Relaxed point defects in MgTa2N4 (Cmcm)

Each is one defect in a periodic cell, named by the atoms that it adds and removes. Nearby atoms may have rearranged, and its site needn't be the most stable one. Unless it was free, the lattice is the bulk crystal's, which may come from another functional.

One Mg vacancy (Mg15N64Ta32), relaxed in r2SCAN:
111
Lattice="-6.0335 9.8923 0 -6.0335 -9.8923 0 6.0335 0 10.4178" pbc="T T T"
N -7.553 -4.917 0.017
N -4.514 -4.917 0.017
N -6.034 0.028 0.044
N -9.1 0.018 0.054
N -2.967 0.018 0.054
Ta -10.589 -1.39 0.712
Ta -1.478 -1.39 0.712
Ta -6.034 -6.305 0.876
Ta -7.556 -1.254 0.866
Ta -4.511 -1.254 0.866
Ta -9.022 3.645 0.854
Ta -3.045 3.645 0.854
Ta -6.034 3.661 0.852
N -4.496 -7.529 1.135
N -1.537 2.364 1.135
N -6.034 7.18 1.104
N -9.074 -2.572 1.213
N -6.034 -2.554 1.207
N -2.993 -2.572 1.213
N -7.521 2.376 1.16
N -4.546 2.376 1.16
N -6.034 -5.361 2.604
N -2.997 -5.338 2.604
Mg -7.54 -3.831 2.604
Mg -4.527 -3.831 2.604
Mg -1.497 -3.79 2.604
N -0.741 -0.571 2.604
N 0.741 -0.571 2.604
N -7.651 -0.357 2.604
N -4.416 -0.357 2.604
Mg -9.717 1.069 2.604
Mg -6.034 1.136 2.604
Mg -2.35 1.069 2.604
N -6.034 4.558 2.604
N -3.037 4.554 2.604
Mg -4.537 6.102 2.604
N -6.034 -2.554 4.002
N -2.993 -2.572 3.996
N -7.521 2.376 4.048
N -4.546 2.376 4.048
N -3.041 7.321 3.996
N -4.496 -7.529 4.074
N 0 -2.713 4.105
N -1.537 2.364 4.074
Ta -7.556 -1.254 4.343
Ta -4.511 -1.254 4.343
Ta 0 3.587 4.333
Ta -2.988 -6.247 4.355
Ta -3.045 3.645 4.355
Ta -6.034 3.661 4.357
Ta -1.478 -1.39 4.497
Ta 1.478 -1.39 4.497
N -4.514 -4.917 5.192
N -6.034 0.028 5.165
N -2.967 0.018 5.155
N 2.967 0.018 5.155
N -1.52 4.976 5.192
N -1.513 -4.947 5.252
N 0 -0.045 5.339
N -4.521 4.946 5.252
Ta -3.049 -3.671 6.047
Ta -6.034 -3.615 6.018
Ta -2.985 6.221 6.047
Ta 0 -3.686 6.081
Ta -7.543 1.341 6.052
Ta -4.524 1.341 6.052
Ta -1.502 1.302 6.058
Ta 1.502 1.302 6.058
N -3.009 -7.279 6.416
N -4.514 -2.327 6.382
N -1.502 -2.332 6.399
N 1.502 -2.332 6.399
N -6.034 2.609 6.425
N -3.025 2.613 6.416
N 0 2.617 6.389
N -1.519 7.565 6.382
N -1.527 -9.474 7.792
Mg -1.509 -6.062 7.835
N -3.017 -4.518 7.813
Mg -3.017 -1.129 7.813
Mg 0 -1.086 7.772
Mg 3.017 -1.129 7.813
N -4.506 0.418 7.792
N -1.527 0.418 7.834
N 1.527 0.418 7.834
Mg -4.525 3.83 7.835
Mg -1.509 3.83 7.791
Mg 1.509 3.83 7.791
N -3.017 5.375 7.813
N 0 5.356 7.766
N 0 -4.536 7.861
Mg -6.034 -1.086 7.855
N 0 -7.275 9.238
N -4.532 -2.332 9.227
N -1.519 -2.327 9.245
N 1.519 -2.327 9.245
N -3.009 2.613 9.211
N 0 2.609 9.202
N 3.009 2.613 9.211
N -1.502 7.561 9.227
Ta 0 6.206 9.546
Ta -2.985 -3.671 9.58
Ta 2.985 -3.671 9.58
Ta 0 -3.615 9.608
Ta -4.531 1.302 9.568
Ta -1.51 1.341 9.575
Ta 1.51 1.341 9.575
Ta 4.531 1.302 9.568
N -6.034 -0.045 10.288
N -1.513 4.946 10.375
N 1.513 4.946 10.375

One interstitial H atom (HMg10N40Ta20), relaxed in r2SCAN with the lattice free:
71
Lattice="7.5588 -4.963 -0.0156 15.1181 0.0007 0.0004 0.0003 0.0334 10.399" pbc="T T T"
N 9.06 -0.016 0.032
N 10.577 -4.959 0.059
N 22.66 -4.958 0.059
Ta 4.546 -1.389 0.845
Ta 13.571 -1.387 0.846
Ta 16.618 -1.359 0.818
Ta 7.548 -1.273 0.856
Ta 10.57 -1.274 0.856
N 6.053 -2.644 1.218
N 9.059 -2.636 1.236
N 12.066 -2.644 1.218
N 15.105 -2.648 1.203
N 18.131 -2.648 1.203
Mg 7.485 -3.991 2.199
Mg 10.633 -3.991 2.198
Mg 16.618 -3.838 2.63
N 1.5 -0.431 2.586
N 4.548 -0.443 2.603
N 7.556 -0.428 2.627
N 10.563 -0.429 2.627
N 13.571 -0.444 2.603
Mg 13.591 -3.843 2.748
Mg 19.646 -3.843 2.751
H 9.06 -2.631 2.999
N 9.06 -2.577 4.037
N 15.112 -2.6 4.024
N 18.127 -2.599 4.025
N 6.012 -2.582 4.065
N 12.108 -2.581 4.066
Ta 4.486 -1.257 4.387
Ta 7.476 -1.256 4.422
Ta 10.643 -1.255 4.422
Ta 13.634 -1.259 4.388
Ta 16.619 -1.272 4.354
N 13.593 -4.908 5.17
N 16.619 -4.937 5.238
N 19.645 -4.907 5.169
N 3.004 0.005 5.252
N 15.116 0.005 5.253
Ta 9.06 -3.684 6.036
Ta 6.026 -3.59 6.03
Ta 12.094 -3.589 6.031
Ta 15.12 -3.633 6.047
Ta 18.118 -3.631 6.047
N 4.517 -2.313 6.426
N 7.569 -2.32 6.378
N 10.551 -2.32 6.379
N 13.603 -2.313 6.426
N 16.619 -2.32 6.412
Mg 3.019 -1.094 7.702
Mg 9.06 -1.099 7.686
Mg 15.101 -1.093 7.7
N 9.06 -4.528 7.81
N 12.082 -4.523 7.801
N 15.105 -4.527 7.806
N 18.133 -4.527 7.806
N 21.156 -4.522 7.801
Mg 6.034 -1.095 7.934
Mg 12.086 -1.095 7.935
N 4.534 -2.336 9.242
N 7.547 -2.34 9.224
N 10.572 -2.34 9.224
N 13.585 -2.336 9.242
N 16.619 -2.323 9.23
Ta 6.046 -3.679 9.557
Ta 12.073 -3.68 9.557
Ta 9.06 -3.612 9.55
Ta 15.102 -3.632 9.557
Ta 18.135 -3.633 9.557
N 6.046 -0.015 10.385
N 12.074 -0.015 10.384

One interstitial B atom (BMg10N40Ta20), relaxed in r2SCAN with the lattice free:
71
Lattice="7.5503 -4.967 0 15.1006 0 0 0 0 10.3574" pbc="T T T"
N 16.62 -4.955 0.013
N 22.62 -4.955 0.013
N 3.009 -0.009 0.006
N 6.03 -0.009 0.006
Ta 10.48 -1.303 0.627
Ta 13.66 -1.303 0.627
Ta 4.52 -1.282 0.827
Ta 7.502 -1.33 0.827
Ta 16.637 -1.33 0.827
N 6.029 -2.668 1.205
N 18.11 -2.668 1.205
N 9.045 -2.643 1.155
N 15.095 -2.643 1.155
N 12.07 -2.548 1.321
Mg 7.472 -3.872 2.583
Mg 16.668 -3.872 2.583
Mg 10.487 -3.831 2.583
Mg 13.653 -3.831 2.583
Mg 19.62 -3.794 2.583
B 12.07 -1.597 2.583
N 10.789 -0.646 2.583
N 13.351 -0.646 2.583
N 1.453 -0.42 2.583
N 4.52 -0.402 2.583
N 7.586 -0.42 2.583
N 12.07 -2.548 3.845
N 6.029 -2.668 3.961
N 18.11 -2.668 3.961
N 9.045 -2.643 4.011
N 15.095 -2.643 4.011
Ta 4.52 -1.282 4.339
Ta 7.502 -1.33 4.339
Ta 16.637 -1.33 4.339
Ta 10.48 -1.303 4.539
Ta 13.66 -1.303 4.539
N 16.62 -4.955 5.153
N 19.62 -4.962 5.24
N 22.62 -4.955 5.153
N 3.009 -0.009 5.16
N 6.03 -0.009 5.16
Ta 12.07 -3.751 5.989
Ta 9.039 -3.688 5.98
Ta 15.101 -3.688 5.98
Ta 6.016 -3.636 6.013
Ta 18.124 -3.636 6.013
N 10.588 -2.344 6.343
N 13.552 -2.344 6.343
N 4.52 -2.314 6.362
N 7.548 -2.321 6.36
N 16.592 -2.321 6.36
N 12.07 -4.55 7.762
N 9.051 -4.544 7.762
N 15.089 -4.544 7.762
N 18.087 -4.542 7.762
N 21.154 -4.542 7.762
Mg 2.987 -1.143 7.762
Mg 6.053 -1.143 7.762
Mg 9.028 -1.145 7.762
Mg 12.07 -1.122 7.762
Mg 15.111 -1.145 7.762
N 4.52 -2.314 9.161
N 7.548 -2.321 9.163
N 10.588 -2.344 9.181
N 13.552 -2.344 9.181
N 16.592 -2.321 9.163
Ta 12.07 -3.751 9.534
Ta 9.039 -3.688 9.543
Ta 15.101 -3.688 9.543
Ta 6.016 -3.636 9.51
Ta 18.124 -3.636 9.51
N 19.62 -4.962 10.283

One interstitial Fe atom (FeMg10N40Ta20, net moment 2.5 μB), relaxed in r2SCAN with the lattice free:
71
Lattice="-7.5705 -4.9612 0.0061 15.1435 -0.0037 0.005 0.0035 -0.0182 10.4895" pbc="T T T"
N 1.488 -4.935 0.009
N -4.552 -4.911 0.071
Ta -1.416 -1.356 0.708
Ta 10.548 -1.233 0.653
Ta 1.55 -1.294 0.832
Ta 7.556 -1.358 0.877
Ta 4.565 -1.252 0.851
N -3.055 -2.641 1.09
N 0.019 -2.605 1.18
N 3.036 -2.602 1.165
N 6.033 -2.607 1.211
N 9.092 -2.6 1.156
Mg -4.631 -3.919 2.324
Mg 1.532 -3.871 2.536
Mg 4.541 -3.772 2.512
N 1.487 -0.451 2.622
N 7.593 -0.45 2.642
N 4.531 -0.431 2.636
N 10.605 -0.436 2.606
N 13.614 -0.438 2.622
Fe 12.111 -1.631 2.655
Mg 7.539 -3.912 2.884
Mg -1.462 -3.969 3.018
N 3.025 -2.639 4.028
N -0.012 -2.638 4.087
N 6.052 -2.635 4.078
N 9.072 -2.642 4.069
N -3.015 -2.748 4.164
Ta 1.501 -1.357 4.392
Ta 4.517 -1.336 4.417
Ta 7.566 -1.307 4.428
Ta 10.562 -1.364 4.517
Ta -1.526 -1.27 4.552
N -1.506 -4.951 5.204
N 7.586 -4.942 5.231
N 3.021 -0.064 5.328
N 9.071 -0.031 5.304
N 12.111 -0.028 5.346
Ta -3.034 -3.652 6.077
Ta 3.024 -3.712 6.098
Ta 9.064 -3.705 6.09
Ta 0.012 -3.639 6.104
Ta 6.046 -3.605 6.117
N 1.517 -2.353 6.436
N 4.526 -2.342 6.434
N 10.579 -2.359 6.463
N -1.501 -2.34 6.492
N 7.574 -2.349 6.463
Mg 3.026 -1.078 7.586
Mg 9.076 -1.133 7.748
Mg 12.108 -1.098 7.813
N -0.005 -4.557 7.872
N -6.064 -4.549 7.869
N -3.03 -4.546 7.868
N 3.014 -4.536 7.872
N 6.063 -4.539 7.873
Mg 0.003 -1.137 7.963
Mg 6.047 -1.109 8.033
N -1.506 -2.36 9.293
N 1.495 -2.354 9.289
N 7.562 -2.362 9.313
N 4.562 -2.339 9.28
N 10.591 -2.344 9.263
Ta -3.029 -3.661 9.614
Ta 0.022 -3.726 9.638
Ta 6.046 -3.694 9.633
Ta 9.06 -3.656 9.629
Ta 3.049 -3.568 9.603
N 4.528 -4.946 10.449
N 0.005 -0.035 10.423
N 6.048 -0.042 10.437

One interstitial Ni atom (Mg10N40NiTa20), relaxed in r2SCAN with the lattice free:
71
Lattice="7.5742 -4.9603 -0.0021 15.1489 0.0009 -0.0038 -0.0026 0.0004 10.4988" pbc="T T T"
N 7.592 -4.933 0.027
N 13.655 -4.921 0.048
Ta 13.623 -1.245 0.734
Ta 10.523 -1.38 0.783
Ta 4.497 -1.29 0.843
Ta 7.528 -1.276 0.819
Ta 16.641 -1.351 0.862
N 12.134 -2.683 1.026
N 15.129 -2.604 1.148
N 6.047 -2.595 1.158
N 9.06 -2.617 1.183
N 18.183 -2.601 1.211
Mg 13.681 -3.917 2.262
Mg 7.553 -3.881 2.398
Mg 19.686 -3.793 2.622
Ni 12.111 -1.687 2.618
N 1.493 -0.436 2.629
N 4.537 -0.408 2.62
N 7.582 -0.435 2.61
N 10.604 -0.404 2.623
N 13.619 -0.404 2.613
Mg 16.67 -3.877 2.826
Mg 10.541 -3.916 2.971
N 6.039 -2.601 4.027
N 9.095 -2.604 4.088
N 15.164 -2.617 4.053
N 18.177 -2.594 4.079
N 12.09 -2.682 4.21
Ta 7.582 -1.352 4.372
Ta 4.578 -1.286 4.397
Ta 16.696 -1.277 4.416
Ta 13.701 -1.379 4.454
Ta 10.6 -1.244 4.503
N 10.567 -4.921 5.188
N 16.63 -4.933 5.211
N 19.665 -4.948 5.295
N 6.045 -0.045 5.327
N 15.135 -0.03 5.31
Ta 6.069 -3.701 6.093
Ta 15.182 -3.699 6.093
Ta 9.09 -3.617 6.12
Ta 12.132 -3.612 6.112
Ta 18.206 -3.569 6.121
N 7.552 -2.357 6.418
N 16.644 -2.35 6.444
N 4.558 -2.339 6.438
N 13.653 -2.348 6.448
N 10.579 -2.332 6.498
Mg 6.044 -1.067 7.59
Mg 15.139 -1.108 7.706
N 9.074 -4.546 7.871
N 12.11 -4.543 7.867
N 15.147 -4.546 7.864
N 18.164 -4.522 7.867
N 21.206 -4.521 7.864
Mg 12.111 -1.07 7.873
Mg 9.083 -1.11 8.021
Mg 3.028 -1.067 8.147
N 13.641 -2.333 9.238
N 7.577 -2.35 9.29
N 16.669 -2.357 9.316
N 4.513 -2.339 9.303
N 10.568 -2.349 9.287
Ta 9.041 -3.698 9.64
Ta 18.153 -3.701 9.641
Ta 6.016 -3.571 9.613
Ta 12.09 -3.615 9.623
Ta 15.132 -3.616 9.614
N 19.704 -4.95 10.434
N 3.026 -0.047 10.412
N 9.085 -0.03 10.427

One interstitial O atom (Mg10N40OTa20), relaxed in r2SCAN with the lattice free:
71
Lattice="-7.5483 -4.9078 0.0011 15.1863 -0.137 -0.0204 -0.0142 0.0192 10.4621" pbc="T T T"
N 4.622 -4.974 0.049
N -4.52 -4.877 0.048
Ta 7.631 -1.491 0.828
Ta 1.545 -1.363 0.842
Ta 4.613 -1.303 0.823
Ta -1.491 -1.301 0.857
Ta 10.664 -1.332 0.853
N -3.037 -2.568 1.13
N 3.062 -2.632 1.134
N 6.065 -2.654 1.18
N 9.151 -2.698 1.194
N 0.006 -2.613 1.182
Mg -4.463 -3.879 2.253
Mg 4.672 -3.93 2.387
N 4.588 -0.464 2.582
N 7.629 -0.466 2.559
N 10.683 -0.519 2.601
N 13.72 -0.548 2.587
N 1.562 -0.429 2.596
Mg -1.449 -3.848 2.703
Mg 1.636 -3.914 2.812
Mg 7.695 -3.967 2.89
N -2.964 -2.606 3.94
N 6.087 -2.682 3.992
N 0.039 -2.599 4.019
N 3.037 -2.632 3.982
N 9.077 -2.668 4.127
Ta 4.637 -1.432 4.343
Ta 7.654 -1.251 4.306
Ta 10.76 -1.527 4.374
Ta -1.413 -1.314 4.381
Ta 1.601 -1.322 4.35
N 7.636 -5.005 5.136
N 1.533 -4.906 5.096
N 6.093 -0.057 5.136
N 12.134 -0.169 5.271
N 2.994 -0.058 5.314
Ta 9.168 -3.756 6.043
Ta 6.045 -3.703 6.021
Ta 3.022 -3.751 6.051
Ta -2.975 -3.719 6.064
Ta 0.037 -3.642 6.104
N 10.858 -2.503 6.263
N 4.534 -2.418 6.319
N -1.463 -2.36 6.386
N 1.557 -2.386 6.402
N 7.39 -2.375 6.471
O 8.641 -2.025 6.875
Mg 12.065 -1.198 7.537
Mg 2.976 -1.114 7.576
N 6.041 -4.638 7.811
N -6.099 -4.515 7.829
N -3.031 -4.541 7.847
N 3.047 -4.532 7.838
N -0.007 -4.507 7.868
Mg -0.08 -1.114 7.967
Mg 6.015 -1.123 8.054
Mg 9.12 -0.989 8.428
N 4.597 -2.386 9.226
N 10.612 -2.438 9.203
N 7.593 -2.431 9.32
N -1.505 -2.337 9.269
N 1.519 -2.336 9.273
Ta 6.038 -3.764 9.554
Ta 9.072 -3.784 9.572
Ta 3.018 -3.56 9.602
Ta -3.102 -3.543 9.577
Ta -0.065 -3.651 9.655
N 6.063 -0.059 10.409
N 9.121 -0.094 10.391
N -0.019 -0.018 10.392

One interstitial Cu atom (CuMg10N40Ta20), relaxed in r2SCAN with the lattice free:
71
Lattice="7.5719 -4.9567 0.0058 15.1463 0.0039 0.0141 0.0097 0.0027 10.4924" pbc="T T T"
N 0.035 -0.012 0.04
N 13.649 -4.912 0.082
N 19.716 -4.931 0.061
Ta 16.662 -1.382 0.884
Ta 4.547 -1.256 0.851
Ta 7.594 -1.319 0.862
Ta 10.638 -1.332 0.863
Ta 13.656 -1.257 0.856
N 6.061 -2.621 1.212
N 12.15 -2.613 1.192
N 15.15 -2.63 1.206
N 18.207 -2.622 1.219
N 9.132 -2.633 1.255
Mg 13.655 -3.87 2.385
Mg 19.715 -3.826 2.54
Mg 7.595 -3.868 2.609
N 1.541 -0.438 2.62
N 4.56 -0.415 2.623
N 7.597 -0.411 2.624
N 10.633 -0.412 2.623
N 13.652 -0.435 2.627
Mg 10.622 -3.828 2.719
Mg 16.682 -3.864 2.851
N 6.063 -2.624 3.997
N 9.135 -2.609 4.042
N 12.133 -2.613 4.049
N 15.193 -2.623 4.059
N 18.191 -2.603 4.076
Ta 13.679 -1.383 4.373
Ta 4.558 -1.331 4.38
Ta 7.601 -1.319 4.379
Ta 10.649 -1.251 4.392
Ta 16.687 -1.261 4.401
N 10.62 -4.928 5.2
N 16.687 -4.91 5.186
N 15.158 -0.009 5.214
N 6.071 -0.032 5.307
N 12.129 -0.01 5.251
Ta 6.052 -3.733 5.953
Ta 9.209 -3.591 5.99
Ta 12.186 -3.652 6.076
Ta 15.209 -3.663 6.101
Ta 18.199 -3.613 6.129
N 7.57 -2.29 6.268
N 4.575 -2.344 6.407
N 10.645 -2.334 6.432
N 13.668 -2.343 6.423
N 16.681 -2.339 6.48
Mg 6.027 -1.018 7.488
Mg 12.162 -1.095 7.791
N 9.131 -4.509 7.883
N 12.129 -4.508 7.866
N 15.176 -4.535 7.881
N 18.224 -4.507 7.897
N 21.223 -4.507 7.877
Cu 7.601 -3.228 7.875
Mg 15.179 -1.149 7.886
Mg 3.05 -1.095 7.989
Mg 9.179 -1.015 8.263
N 4.56 -2.331 9.312
N 10.629 -2.335 9.337
N 13.668 -2.333 9.277
N 16.684 -2.335 9.333
N 7.632 -2.276 9.471
Ta 12.16 -3.614 9.639
Ta 15.149 -3.664 9.664
Ta 18.17 -3.653 9.692
Ta 9.159 -3.731 9.796
Ta 6.001 -3.593 9.76
N 9.131 -0.028 10.443
N 3.074 -0.017 10.489

One interstitial Zn atom (Mg10N40Ta20Zn), relaxed in r2SCAN with the lattice free:
71
Lattice="-7.5945 -4.9734 0.0031 15.1891 -0.0001 0.0002 0.0002 -0.0067 10.4862" pbc="T T T"
N 0.022 -0.045 0.036
N -1.534 -4.97 0.057
N 1.581 -4.969 0.06
Ta -1.472 -1.364 0.821
Ta 1.522 -1.363 0.821
Ta 4.572 -1.304 0.845
Ta 10.665 -1.306 0.846
Ta 7.617 -1.241 0.79
N -2.994 -2.658 1.202
N 0.024 -2.672 1.188
N 3.04 -2.658 1.203
N 6.047 -2.684 1.25
N 9.189 -2.684 1.249
Mg 7.617 -3.897 2.448
Mg -1.506 -3.878 2.51
Mg 1.552 -3.879 2.502
Mg -4.547 -3.843 2.649
Mg 4.592 -3.842 2.643
N 1.546 -0.456 2.597
N 13.689 -0.456 2.596
N 4.565 -0.414 2.621
N 7.617 -0.407 2.627
N 10.67 -0.415 2.621
N 0.022 -2.638 4.045
N 6.088 -2.6 4.025
N 9.147 -2.6 4.025
N -3.026 -2.608 4.059
N 3.072 -2.607 4.059
Ta -1.492 -1.345 4.328
Ta 1.536 -1.347 4.328
Ta 7.617 -1.334 4.348
Ta 4.58 -1.285 4.377
Ta 10.654 -1.284 4.378
N -7.572 -4.972 5.18
N -4.55 -4.953 5.185
N 4.596 -4.954 5.186
N 6.077 -0.016 5.295
N 9.159 -0.016 5.296
Ta 6.024 -3.757 5.949
Ta 9.21 -3.757 5.948
Ta -3.003 -3.585 6.116
Ta 0.022 -3.621 6.083
Ta 3.048 -3.586 6.116
N 7.617 -2.292 6.332
N -1.491 -2.356 6.424
N 1.537 -2.356 6.423
N 4.603 -2.36 6.401
N 10.631 -2.36 6.402
Mg 6.019 -0.991 7.404
Mg 9.217 -0.992 7.404
N 0.023 -4.57 7.843
N -6.049 -4.499 7.852
N -3.035 -4.526 7.864
N 3.081 -4.526 7.864
N 6.094 -4.499 7.852
Zn 7.617 -3.277 7.933
Mg 0.023 -1.153 8.123
Mg 3.034 -1.049 8.163
Mg 12.201 -1.048 8.167
N -1.489 -2.334 9.278
N 1.535 -2.334 9.278
N 4.55 -2.348 9.358
N 10.685 -2.347 9.357
N 7.618 -2.333 9.526
Ta 0.022 -3.811 9.656
Ta -2.911 -3.699 9.674
Ta 2.957 -3.697 9.674
Ta 5.951 -3.625 9.892
Ta 9.284 -3.624 9.891
N 3.035 -0.051 10.462
N 12.199 -0.051 10.462

One interstitial F atom (FMg10N40Ta20), relaxed in r2SCAN with the lattice free:
71
Lattice="7.5598 -4.9722 0.0293 15.1402 0.0315 0.0614 0.0425 0.0029 10.454" pbc="T T T"
N 3.058 -0.003 0.026
N 7.606 -4.954 0.075
N 16.662 -4.939 0.067
N 13.649 -4.898 0.159
N 19.695 -4.904 0.152
Ta 4.533 -1.288 0.887
Ta 7.54 -1.222 0.892
Ta 10.679 -1.225 0.904
Ta 13.668 -1.206 0.926
Ta 16.668 -1.268 1.019
N 6.079 -2.581 1.242
N 9.11 -2.603 1.319
N 12.136 -2.579 1.258
N 15.155 -2.584 1.297
N 18.196 -2.579 1.328
Mg 13.607 -3.864 2.373
Mg 19.694 -3.784 2.598
N 1.555 -0.418 2.692
N 4.559 -0.4 2.654
N 7.598 -0.36 2.663
N 13.599 -0.383 2.681
N 10.592 -0.333 2.674
Mg 7.555 -3.871 2.837
Mg 16.641 -3.753 2.825
Mg 10.633 -3.829 2.864
N 12.055 -2.572 4.068
N 6.092 -2.533 4.065
N 9.106 -2.547 4.11
N 15.189 -2.574 4.165
N 18.178 -2.539 4.191
Ta 13.59 -1.424 4.412
Ta 4.537 -1.299 4.416
Ta 7.522 -1.187 4.428
Ta 10.633 -1.111 4.446
Ta 16.655 -1.243 4.605
N 7.332 -4.801 4.903
N 10.695 -4.873 5.242
N 16.665 -4.902 5.293
N 6.094 0.002 5.349
N 12.088 0.012 5.35
Ta 9.14 -3.397 5.88
N 0.559 -0.173 6.05
Ta 6.109 -3.664 6.15
Ta 12.129 -3.687 6.184
Ta 15.192 -3.64 6.208
Ta 18.233 -3.59 6.228
N 13.637 -2.307 6.449
N 4.611 -2.356 6.461
N 7.592 -2.32 6.501
N 16.692 -2.405 6.569
N 10.633 -2.328 6.553
Mg 6.112 -1.082 7.759
Mg 12.177 -1.082 7.777
N 12.143 -4.515 7.953
N 15.179 -4.525 7.962
N 18.23 -4.527 7.976
N 21.235 -4.494 7.99
Mg 15.196 -1.073 7.973
Mg 9.15 -1.114 8.107
F 9.249 -4.681 8.152
Mg 3.157 -1.082 8.282
N 4.612 -2.317 9.325
N 13.693 -2.299 9.332
N 7.68 -2.336 9.358
N 10.637 -2.319 9.395
N 16.731 -2.293 9.368
Ta 18.23 -3.663 9.737
Ta 6.127 -3.623 9.683
Ta 12.196 -3.577 9.727
Ta 15.237 -3.6 9.718
Ta 9.151 -3.538 10.07

One interstitial Ag atom (AgMg10N40Ta20), relaxed in r2SCAN with the lattice free:
71
Lattice="7.5613 -4.9769 0.0071 15.1227 0 -0.0001 0 -0.0151 10.5486" pbc="T T T"
N 3.014 -0.012 0.015
N 6.035 -0.012 0.015
N 19.647 -4.772 0.356
Ta 4.524 -1.257 0.894
Ta 7.546 -1.347 0.889
Ta 10.527 -1.321 0.946
Ta 13.645 -1.321 0.946
Ta 16.625 -1.347 0.889
N 6.027 -2.595 1.212
N 12.086 -2.601 1.19
N 18.145 -2.595 1.212
N 9.044 -2.624 1.287
N 15.128 -2.624 1.287
Mg 19.647 -3.899 2.431
Mg 10.58 -3.87 2.648
Mg 13.592 -3.87 2.648
N 1.507 -0.424 2.655
N 4.524 -0.424 2.655
N 7.542 -0.424 2.655
N 10.53 -0.416 2.669
N 13.642 -0.416 2.669
Mg 7.57 -3.831 2.813
Mg 16.601 -3.831 2.813
N 6.056 -2.626 4.079
N 9.046 -2.628 4.097
N 12.086 -2.636 4.05
N 15.125 -2.628 4.097
N 18.115 -2.625 4.079
Ta 4.524 -1.388 4.423
Ta 10.552 -1.34 4.391
Ta 13.62 -1.34 4.391
Ta 7.551 -1.245 4.437
Ta 16.62 -1.245 4.437
N 7.549 -4.951 5.245
N 16.623 -4.951 5.245
N 19.647 -4.96 5.225
N 3.004 -0.011 5.284
N 6.044 -0.011 5.284
Ta 12.086 -3.802 6.098
Ta 9.068 -3.651 6.138
Ta 15.103 -3.651 6.138
Ta 6.069 -3.631 6.092
Ta 18.103 -3.631 6.092
N 10.578 -2.365 6.438
N 13.593 -2.365 6.438
N 4.524 -2.327 6.438
N 7.557 -2.343 6.504
N 16.614 -2.343 6.504
Mg 12.086 -1.032 6.886
N 9.048 -4.581 7.912
N 12.086 -4.573 7.913
N 15.123 -4.581 7.912
N 18.14 -4.519 7.881
N 21.154 -4.519 7.881
Mg 3.005 -1.156 7.877
Mg 6.044 -1.156 7.877
Mg 9.091 -1.143 7.996
Mg 15.08 -1.143 7.996
Ag 12.086 -0.973 9.141
N 4.524 -2.37 9.332
N 10.487 -2.467 9.405
N 13.684 -2.467 9.405
N 7.55 -2.39 9.402
N 16.622 -2.39 9.402
Ta 9.047 -3.767 9.698
Ta 15.124 -3.767 9.698
Ta 12.086 -3.724 9.697
Ta 6.043 -3.63 9.733
Ta 18.128 -3.63 9.733
N 9.086 -0.063 10.529
N 15.085 -0.063 10.529
